BaMgNi5P2 (P4/mmm)

This crystal was derived from BaMgPd5P2 (P4/mmm; itself a constructed crystal) by replacing Pd by Ni.

How was it computed?
The geometry is from r2SCAN (VASP, 520 eV cutoff) under symmetry constraints. Values from PBEsol (VASP) and OFR2 (VASP) follow a separate relaxation.

Computing times, on virtual CPUs of a shared AMD EPYC server
Method | k-points | One run
r2SCAN (VASP) | 8×8×3 | not given
PBEsol (VASP) | 8×8×3 | not given
OFR2 (VASP) | 8×8×3 | not given
PBEsol+DMFT (w2dynamics) | 10×10×4 | 15 min on 8 CPUs
One run is the wall time to compute the 9-atom cell from scratch, at fixed geometry with those k-points, plus any analysis of its bands, orbitals and charges, which differs between methods. DMFT's k-points and times are for primitive cells, which can have fewer atoms, and one run covers its bands and all the iterations of its loop.

The properties listed below are for a state with no moment on Ni. The formation energy's elemental references include orthorhombic P. OFR2 is an orbital-free form of r2SCAN, made for metals, which takes the density's Laplacian in place of the kinetic energy density. The density of states is a broadened average over interpolated bands, and can be 20% or more from the value at the Fermi level itself.

What does the calculation predict?
Property | r2SCAN | PBEsol | OFR2
Formation energy (eV/atom) | −0.591 | −0.587 | −0.572
Volume per atom (Å³) | 15.47 | 15.13 | 15.07
Bulk modulus (GPa) | 91 | 88 | n/a
Density of states at E_F (states/eV per atom) | 0.63 | 0.66 | 0.66
Shear modulus (GPa) | 30 | 32 | n/a
Debye temperature from elasticity (K) | 295 | 305 | n/a

It has no band gap in r2SCAN, and the states at the Fermi level are mainly Ni d. The hybrid HSE06 in the program VASP has no result, as it failed a test of convergence. The machine-learned potential SevenNet-0 has no result, as it relaxes the parent to another structure. Dynamical mean-field theory (PBEsol+DMFT in w2dynamics; U = 8.5 eV and J = 0.93 eV on Ni d; a static U of 2 eV on P p) describes the paramagnet at 600 K. Such results depend on U and J, and some true Mott insulators stay metals. The paramagnet is a Fermi liquid. It has a mass enhancement of 1.4 and no large unscreened d moment.

Where are the atoms?
The crystal is tetragonal (P4/mmm). Its primitive cell in extended XYZ format, in Å:
9
Lattice="3.9518 0 0 0 3.9518 0 0 0 8.9178" pbc="T T T"
Mg 0 0 4.459
P 1.976 1.976 1.972
P 1.976 1.976 6.946
Ni 1.976 1.976 4.459
Ni 0 1.976 2.848
Ni 0 1.976 6.07
Ni 1.976 0 2.848
Ni 1.976 0 6.07
Ba 0 0 0